Relaxed structures: amorphous Zn43Si30In19Al8 oxide

A learned potential made each cell by melting and quenching, and DFT then relaxed it at 0 K.

A cell of the glass, with its volume free (Al4In8O60Si12Zn18), relaxed in r2SCAN+rVV10:
102
Lattice="11.0753 0 0 0 11.0753 0 0 0 11.0753" pbc="T T T"
O 3.269 10.818 0.141
Zn 4.9 2.914 0.245
O 0.829 5.908 0.186
O 9.345 5.359 0.297
Si 7.109 10.367 0.289
Zn 10.485 10.553 0.318
O 10.051 1.468 0.367
Si 0.245 2.506 0.465
O 1.645 1.691 0.614
Si 4.215 5.901 0.592
O 5.817 5.826 0.829
Zn 4.032 9.016 0.784
O 6.79 3.409 0.948
Zn 8.255 2.065 1.001
Si 2.871 0.906 1.271
Zn 1.535 7.099 1.501
O 1.991 8.902 1.607
O 4.115 1.864 1.656
O 11.037 3.282 1.863
O 7.176 10.217 1.893
O 3.352 6.089 2.001
O 10.98 10.62 2.181
In 10.29 5.139 2.256
O 4.721 8.178 2.385
O 2.438 0.131 2.618
In 6.479 4.522 2.653
Si 1.328 9.954 2.658
O 8.226 5.659 2.882
O 0.346 6.698 2.949
Zn 10.39 1.382 2.987
O 8.52 1.876 2.963
Zn 6.029 9.308 3.202
Si 4.148 6.914 3.255
Zn 7.232 0.594 3.43
Zn 4.483 1.747 3.664
O 5.222 5.781 3.72
O 5.474 11.067 3.887
O 5.879 3.076 4.101
O 1.251 9.527 4.21
O 9.966 4.68 4.349
O 0.482 1.817 4.381
Si 8.631 5.592 4.49
O 3.19 7.236 4.46
O 6.464 8.146 4.59
In 1.174 7.31 4.742
Zn 1.662 0.4 5.009
O 8.872 7.067 5.14
O 3.381 1.273 5.202
Zn 5.365 4.692 5.296
O 7.441 4.81 5.258
O 7.608 0.676 5.513
In 0.21 3.469 5.526
In 7.779 2.76 5.605
Zn 4.677 0.058 5.696
Si 7.561 7.914 5.685
O 1.151 5.332 5.914
O 8.061 9.327 6.318
O 9.542 3.177 6.654
O 0.881 7.889 6.664
Si 7.345 10.713 6.727
O 0.953 0.091 6.776
O 4.424 4.569 6.91
O 6.982 6.979 6.89
Zn 2.567 4.6 7.03
O 5.737 10.452 7.122
Zn 0.233 9.512 7.164
O 6.559 2.801 7.27
O 1.372 3.067 7.386
Zn 0.557 6.329 7.602
Al 1.277 1.376 7.922
O 7.921 0.219 8.135
Al 5.463 3.874 8.104
O 9.799 9.213 8.313
Si 6.476 6.875 8.394
O 5.039 7.643 8.469
In 10.127 3.417 8.635
O 2.385 6.064 8.642
Zn 9.793 11.044 8.666
O 10.797 1.459 8.762
Zn 5.173 9.656 8.835
O 2.584 0.761 8.911
O 6.255 5.314 8.868
O 10.464 5.582 8.931
In 7.038 1.818 9.108
Al 3.387 7.445 9.108
O 3.132 9.235 9.149
O 7.594 7.42 9.433
O 5.211 2.793 9.466
Al 8.977 8.499 9.65
O 8.345 3.317 9.715
Si 2.325 10.538 9.815
Zn 1.967 4.722 10.115
O 0.811 10.184 10.14
O 0.49 3.48 10.269
Si 10.487 6.153 10.485
O 10.19 7.707 10.572
In 7.404 4.957 10.665
O 5.802 9.637 10.677
O 8.57 9.862 10.729
O 3.734 7.228 10.832
O 7.051 0.885 10.993
O 3.683 4.536 10.983

A cell of the glass, with its volume free (Al3In7O59Si13Zn18), relaxed in r2SCAN+rVV10:
100
Lattice="10.8138 0 0 0 10.8138 0 0 0 10.8138" pbc="T T T"
O 7.325 9.885 0.177
Zn 8.403 8.285 0.432
O 8.019 1.536 0.699
Al 0.263 10.138 0.733
O 5.087 2.605 0.753
O 10.417 5.7 0.892
O 7.209 6.873 0.885
O 1.802 9.296 0.857
Si 4.562 1.129 1.019
O 2.313 3.426 1.142
Zn 0.432 7.448 1.072
Si 7.359 0.209 1.331
O 0.014 0.921 1.314
Zn 7.755 3.311 1.508
Zn 4.615 7.798 1.538
O 9.962 8.934 1.477
In 4.36 4.269 1.66
O 3.3 6.119 1.724
O 5.783 0.361 1.836
O 3.228 0.905 1.886
Zn 1.491 1.903 2.051
O 6.487 4.72 2.051
Si 6.913 6.273 2.409
Zn 2.543 10.006 2.555
O 9.241 3.421 2.737
Zn 10.375 4.895 2.838
O 1.298 7.359 2.848
O 7.951 10.598 2.796
O 4.069 9.044 2.926
Si 2.333 6.108 3.033
O 5.626 7.01 3.038
O 1.519 4.727 3.276
Zn 9.622 9.815 3.277
O 8.149 6.593 3.357
O 4.401 3.499 3.678
O 0.97 10.187 3.805
Zn 6.258 0.133 3.919
O 1.475 1.958 4.005
O 6.729 2.043 4.032
Zn 8.719 2.18 3.991
Zn 2.518 3.519 4.449
O 10.295 6.058 4.448
O 3.163 6.329 4.407
Si 5.733 3.221 4.606
In 4.526 8.044 4.646
Si 0.694 0.747 4.708
O 9.861 0.892 4.8
In 0.838 8.039 4.801
O 9.707 8.649 4.788
Al 8.724 7.2 4.879
O 6.659 4.503 4.96
O 5.681 9.768 5.306
Si 10.428 5.428 5.95
O 7.308 7.854 5.885
O 2.574 8.419 5.855
O 5.14 2.643 6.014
O 10.484 3.853 6.152
O 1.036 0.522 6.282
O 2.861 3.996 6.3
O 8.938 6.069 6.432
In 6.586 5.774 6.484
In 2.851 6.182 6.544
O 4.837 6.886 6.453
Si 6.783 9.332 6.48
O 0.796 6.367 6.563
O 7.891 10.47 6.55
In 9.768 0.227 7.023
Zn 1.922 9.786 7.01
Si 4.006 3.095 7.068
O 10.751 9.179 7.534
O 3.571 1.786 7.833
Zn 10.129 3.395 7.939
O 6.051 9.143 7.949
O 4.65 4.246 8.075
Zn 8.782 6.52 8.358
O 9.639 1.697 8.48
O 6.838 6.15 8.52
Zn 5.277 7.435 8.494
O 3.404 6.518 8.689
O 2.79 9.979 8.66
O 10.032 5.139 8.935
Si 10.485 8.795 9.089
Al 3.177 0.789 9.167
Si 3.836 5.026 9.274
O 9.03 8.103 9.35
O 2.416 4.27 9.497
O 0.763 7.757 9.753
Zn 5.811 9.826 9.784
O 10.486 10.211 9.902
O 1.925 1.664 9.988
In 2.728 8.396 9.974
O 4.487 0.4 10.334
Zn 9.744 1.46 10.435
Zn 6.778 5.411 10.384
O 4.734 8.226 10.434
Si 1.732 3.171 10.485
O 0.073 3.364 10.52
Si 9.908 4.721 10.512
O 4.836 5.166 10.512
O 8.358 4.28 10.685

A cell of the glass, with its volume free (Al3In9O59Si12Zn17), relaxed in r2SCAN+rVV10:
100
Lattice="10.7982 0 0 0 10.7982 0 0 0 10.7982" pbc="T T T"
O 0.038 9.27 0.184
Si 6.233 6.694 0.324
Si 9.387 10.025 0.256
O 9.543 0.835 0.387
Zn 0.535 6.625 0.402
O 6.427 5.101 0.687
O 9.48 6.196 1.053
O 6.177 2.515 1.236
O 0.193 3.06 1.286
Zn 6.494 9.468 1.268
O 3.457 2.908 1.467
O 8.494 9.546 1.536
O 6.712 7.575 1.581
O 1.498 5.264 1.71
O 2.007 7.759 1.723
O 1.747 0.622 1.813
In 8.63 4.25 1.865
Zn 10.536 1.223 2.023
Zn 2.047 9.612 2.002
In 5.094 4.15 2.093
Zn 8.701 7.644 2.231
Si 0.785 4.018 2.402
Al 2.55 6.331 2.616
Al 2.689 1.843 2.655
In 6.926 1.473 2.826
O 8.799 2.323 2.798
O 5.796 10.444 2.805
O 4.1 5.675 2.873
O 6.917 4.248 3.315
O 1.79 3.215 3.437
O 10.332 4.531 3.369
O 3.423 9.318 3.414
O 3.881 1.171 3.711
O 9.961 8.106 3.754
Si 4.501 10.484 3.82
O 10.783 0.882 3.915
O 8.113 6.368 4.22
Zn 10.319 9.924 4.224
O 1.803 6.347 4.271
Zn 10.574 6.291 4.294
In 9.852 2.567 4.684
Si 7.397 4.993 4.692
O 6.719 1.362 4.853
O 8.297 9.966 4.949
Zn 2.173 4.428 5.006
In 2.699 8.173 5.056
O 4.764 10.032 5.388
O 8.415 3.991 5.506
O 1.228 9.519 5.513
O 4.317 7.181 5.561
In 8.623 7.953 5.568
Si 7.702 0.446 5.744
O 6.198 5.296 5.739
O 0.624 3.434 5.853
O 3.741 4.526 6.116
Si 4.735 5.818 6.231
O 10.158 6.455 6.217
O 8.899 1.404 6.326
O 4.254 1.357 6.84
Si 5.059 10.751 6.813
Si 0.695 9.272 7.049
O 6.712 10.752 7.017
O 9.888 9.155 7.059
O 7.516 7.586 7.256
In 8.3 3.134 7.449
O 1.321 7.777 7.419
Zn 4.156 3.181 7.517
Si 0.802 3.629 7.458
Si 0.254 6.528 7.576
O 1.168 5.2 7.67
O 5 6.091 7.844
Zn 2.497 0.988 7.855
O 2.176 2.897 7.924
O 4.533 9.834 8.076
O 1.321 10.348 8.068
Al 6.734 6.342 8.164
O 10.252 3.237 8.274
O 7.441 4.752 8.443
Zn 8.842 8.289 8.545
O 7.094 2.01 8.734
O 10.069 6.723 8.882
Zn 7.196 0.179 9.11
Zn 3.679 5.671 9.344
O 4.417 3.822 9.407
O 3.905 1.086 9.462
O 8.552 9.773 9.664
Si 4.36 10.356 9.656
O 7.202 6.927 9.807
O 1.166 1.603 9.943
Zn 8.883 5.554 9.932
O 2.018 6.387 9.958
In 6.546 3.404 10.123
Zn 1.263 10.509 10.132
Zn 10.227 2.473 10.224
In 2.858 2.643 10.345
O 3.122 9.646 10.443
O 5.809 10.194 10.372
O 8.692 3.728 10.642
O 4.716 6.905 10.638
Zn 3.01 7.791 10.78

A cell of the glass, with its volume free (Al3In7O59Si13Zn18), relaxed in r2SCAN+rVV10:
100
Lattice="10.8438 0 0 0 10.8438 0 0 0 10.8438" pbc="T T T"
Zn 4.458 8.297 0.077
Zn 9.481 10.22 0.22
O 0.212 3.067 0.289
O 0.761 9.95 0.296
O 3.976 0.881 0.377
In 9.316 4.08 0.375
Zn 7.208 6.996 0.47
Si 3.459 2.339 0.743
Al 5.482 0.268 1.06
Zn 6.399 3.953 1.207
O 4.676 3.253 1.27
O 9.185 7.137 1.362
O 4.994 9.484 1.553
O 8.079 4.51 1.922
O 2.197 5.504 2
Zn 1.481 9.505 2.013
O 8.781 10.226 1.969
O 2.506 2.436 2.081
O 3.003 8.09 2.237
O 6.68 7.429 2.333
Zn 0.737 2.081 2.416
O 6.134 1.095 2.482
O 0.577 7.673 2.507
In 3.616 4.247 2.789
Si 2.024 6.884 2.773
Si 9.874 7.163 2.832
O 5.515 5.094 2.866
Zn 7.563 9.082 2.874
O 9.871 2.461 2.999
O 1.031 0.083 3.197
Zn 9.018 0.799 3.162
Al 4.466 8.944 3.211
Si 6.124 6.426 3.494
O 10.098 5.779 3.705
In 8.757 4.12 3.752
O 9.118 8.164 3.892
Si 6.192 0.577 4.016
O 5.963 9.792 3.964
O 4.869 7.339 4.125
O 3.238 9.785 4.196
O 2.078 6.598 4.388
Si 2.033 10.807 4.492
O 7.255 6.001 4.599
O 7.694 0.776 4.652
O 3.738 3.777 4.748
O 2.546 1.454 4.819
O 5.186 1.426 4.97
Si 3.85 2.279 5.341
Zn 0.819 5.479 5.438
O 8.548 3.532 5.641
In 8.781 6.982 5.6
In 3.623 6.791 5.781
O 1.175 10.315 5.796
O 0.416 3.598 5.945
Si 9.829 3.04 6.515
Zn 7.899 0.875 6.602
O 10.384 6.278 6.623
O 9.825 1.422 6.726
O 3.692 2.446 6.94
O 2.464 5.415 6.893
O 10.101 9.035 7.036
Si 0.847 9.366 7.036
Zn 2.05 3.442 7.105
O 1.999 8.223 7.138
O 4.64 7.822 7.175
O 8.023 7.605 7.449
Zn 3.723 9.368 7.825
O 7.778 10.163 7.821
O 9.422 3.675 7.996
Si 8.792 8.932 8.045
O 7.063 1.885 8.12
Zn 6.211 7.381 8.136
O 6.061 5.469 8.167
O 4.797 10.817 8.189
Zn 10.171 5.455 8.299
Zn 4.872 1.851 8.379
Zn 10.647 1.077 8.493
In 7.397 3.941 8.496
O 1.011 10.168 8.512
O 1.09 2.484 8.572
In 2.249 6.507 8.665
Zn 6.223 9.97 9.117
O 5.107 3.511 9.34
O 0.979 4.953 9.38
Si 5.16 5.108 9.56
O 9.155 8.8 9.619
O 0.858 7.709 9.719
O 9.363 0.837 9.841
Al 7.732 1.419 9.758
O 3.923 6.141 9.765
O 3.038 8.997 9.785
Si 1.218 3.416 9.898
O 9.003 5.645 9.854
Si 1.442 9.244 9.862
O 6.187 8.176 9.961
O 2.715 3.14 10.401
Zn 9.983 7.221 10.447
O 7.699 3.041 10.451
O 6.669 0.332 10.607
O 6.182 5.447 10.787

A cell of the glass, with its volume free (Al4In8O60Si12Zn18), relaxed in r2SCAN+rVV10:
102
Lattice="10.8724 0 0 0 10.8724 0 0 0 10.8724" pbc="T T T"
O 0.552 0.415 0.176
In 2.368 1.934 0.33
O 10.454 5.519 0.389
O 4.328 2.832 0.647
O 8.937 3.472 0.925
Zn 1.426 5.201 1.067
O 2.805 8.601 1.27
O 8.322 0.173 1.354
Si 9.276 4.999 1.419
O 8.018 5.956 1.412
O 5.283 7.538 1.377
O 1.562 3.383 1.461
Zn 10.263 0.023 1.696
In 4.593 9.683 1.889
Zn 6.366 6.096 2.13
O 3.321 0.568 2.15
Zn 1.152 8.439 2.225
O 10.241 9.016 2.307
Zn 4.583 2.051 2.495
O 6.454 1.643 2.574
O 1.779 6.422 2.643
Zn 3.758 6.856 2.585
Si 7.376 0.31 2.687
O 10.007 4.718 2.813
Zn 0.35 3.133 2.903
O 6.453 9.858 2.86
O 0.184 1.211 3.075
O 4.911 5.401 3.156
Zn 2.01 0.38 3.639
O 4.308 8.287 3.815
O 1.568 9.297 3.948
O 8.312 0.63 3.996
Zn 7.605 2.508 4.102
O 4.032 3.065 4.053
Si 1.357 5.905 4.169
O 1.281 4.286 4.314
In 10.086 8.599 4.315
O 6.674 4.052 4.375
Si 5.092 4.295 4.374
Zn 6.202 8.604 4.374
Zn 9.54 5.082 4.61
O 10.834 6.64 4.594
O 8.072 7.696 4.564
Al 2.994 8.86 4.894
In 10.178 1.182 5.049
O 9.328 3.16 5.02
O 3.837 10.463 5.031
O 2.555 6.479 5.112
Zn 2.431 2.831 5.249
O 1.443 1.149 5.479
O 6.371 9.951 5.799
O 10.087 10.008 5.822
O 4.639 4.751 5.873
Si 7.837 6.981 6.018
Si 4.954 10.749 6.16
O 5.26 1.462 6.255
O 8.678 5.609 6.286
O 6.263 6.821 6.252
Al 3.172 5.499 6.405
O 2.28 8.732 6.504
Zn 1.165 10.279 6.593
O 9.001 1.325 6.903
O 2.245 4.067 6.874
In 8.063 10.348 6.988
In 8.827 3.531 7.062
O 8.372 8.108 7.115
O 6.794 3.602 7.569
O 4.462 10.095 7.582
Al 5.97 2.052 7.712
O 10.866 2.95 7.719
In 5.834 5.507 7.805
Zn 3.576 8.325 7.806
O 3.762 6.285 7.854
Si 1.225 3.894 8.157
O 6.789 0.635 8.369
O 0.631 10.766 8.415
Zn 10.227 1.275 8.476
O 0.62 5.359 8.5
Si 8.229 7.955 8.777
O 4.78 2.17 9.025
O 6.771 7.256 9.073
O 8.354 9.53 9.133
Zn 4.608 0.036 9.313
O 8.917 4.27 9.267
O 9.441 7.128 9.311
O 2.12 3.465 9.459
Zn 3.183 5.216 9.479
Al 10.129 5.612 9.533
O 5.068 4.728 9.712
O 3.891 8.303 9.71
O 8.975 1.667 9.87
Si 1.301 10.463 9.863
O 2.789 0.275 9.968
O 1.343 8.833 10.025
Si 5.225 3.181 10.228
In 7.495 0.155 10.309
Si 8.413 3.108 10.324
O 6.809 2.891 10.491
Zn 5.706 8.044 10.462
Si 2.611 8.002 10.632
O 2.367 6.405 10.739
O 5.638 10.141 10.837

A cell of the glass, with its volume free (Al3In9O60Si12Zn18), relaxed in r2SCAN+rVV10:
102
Lattice="10.7973 0 0 0 10.7973 0 0 0 10.7973" pbc="T T T"
Zn 0.851 8.392 0.054
O 9.172 4.705 0.196
O 7.375 2.742 0.251
O 10.02 1.492 0.553
Zn 8.13 0.827 0.652
O 6.592 6.175 0.664
Si 5.035 5.702 0.845
O 8.881 8.176 0.813
O 4.912 1.667 1.04
Si 0.398 0.488 1.245
Zn 10.366 3.366 1.187
Zn 1.437 5.796 1.289
Al 6.129 2.899 1.488
O 5.005 4.229 1.511
Al 3.139 8.232 1.593
O 4.167 6.754 1.74
In 3.116 2.741 1.935
O 1.442 7.862 1.876
O 1.557 1.384 1.975
O 7.497 10.59 2.047
In 8.245 6.563 2.096
O 2.32 4.563 2.345
O 10.482 5.722 2.299
Zn 8.947 9.469 2.489
O 10.547 10.614 2.573
O 3.871 9.156 2.83
O 6.815 2.538 2.981
O 10.431 3.166 3.126
Zn 6.527 0.634 3.406
O 6.857 7.528 3.379
Si 10.117 4.713 3.578
O 8.488 4.965 3.614
O 9.362 7.929 3.558
In 4.878 7.313 3.717
Zn 0.351 1.373 3.84
In 0.559 7.375 3.781
O 3.587 2.848 3.962
Zn 3.033 5.033 4.108
O 2.572 6.927 4.304
O 4.918 0.445 4.371
Zn 7.533 3.434 4.429
Al 3.855 9.918 4.394
O 0.107 5.385 4.828
O 5.049 5.479 4.765
Zn 7.95 7.837 4.976
O 9.908 0.241 5.229
O 7.331 1.142 5.264
O 1.498 1.788 5.385
Si 2.851 2.69 5.373
O 4.547 8.543 5.364
O 2.44 10.008 5.397
O 0.315 8.431 5.642
O 9.252 2.807 5.725
Si 8.777 1.265 5.95
O 2.602 4.21 5.925
Zn 2.617 8.035 5.955
Zn 5.558 0.777 6.136
O 6.985 4.281 6.125
Si 5.96 5.569 6.098
Si 10.127 9.616 6.116
O 6.744 6.977 6.371
O 8.629 9.06 6.385
O 3.814 1.978 6.58
Zn 1.082 5.307 6.579
In 2.007 0.4 7.013
Zn 5.54 8.542 6.972
In 8.771 4.104 7.299
O 2.031 6.898 7.447
O 8.711 0.845 7.505
O 5.082 5.446 7.493
O 0.12 10.16 7.49
O 5.876 10.337 7.484
O 10.376 5.225 7.798
In 4.406 3.57 7.883
Zn 7.649 9.991 7.968
Zn 0.854 8.306 8.057
O 2.637 9.63 8.304
O 1.153 1.792 8.514
O 2.573 4.083 8.673
O 4.772 8.111 8.767
O 7.386 4.718 9.005
In 10.135 0.857 9.119
O 9.108 2.857 9.062
Zn 2.835 6.144 9.095
O 7.613 8.077 9.129
O 5.271 2.289 9.193
In 6.25 6.525 9.201
O 10.264 8.168 9.403
Si 3.797 9.276 9.394
Si 1.817 2.921 9.512
Zn 10.643 5.361 9.679
O 8.63 10.286 9.884
O 4.481 10.649 9.952
Si 8.201 3.767 10.067
O 4.465 5.674 10.116
Si 8.836 8.616 10.05
Si 4.459 1.42 10.267
O 1.316 6.442 10.301
O 2.938 2.088 10.404
O 0.84 3.655 10.539
O 3.086 8.613 10.698
O 0.711 10.368 10.752
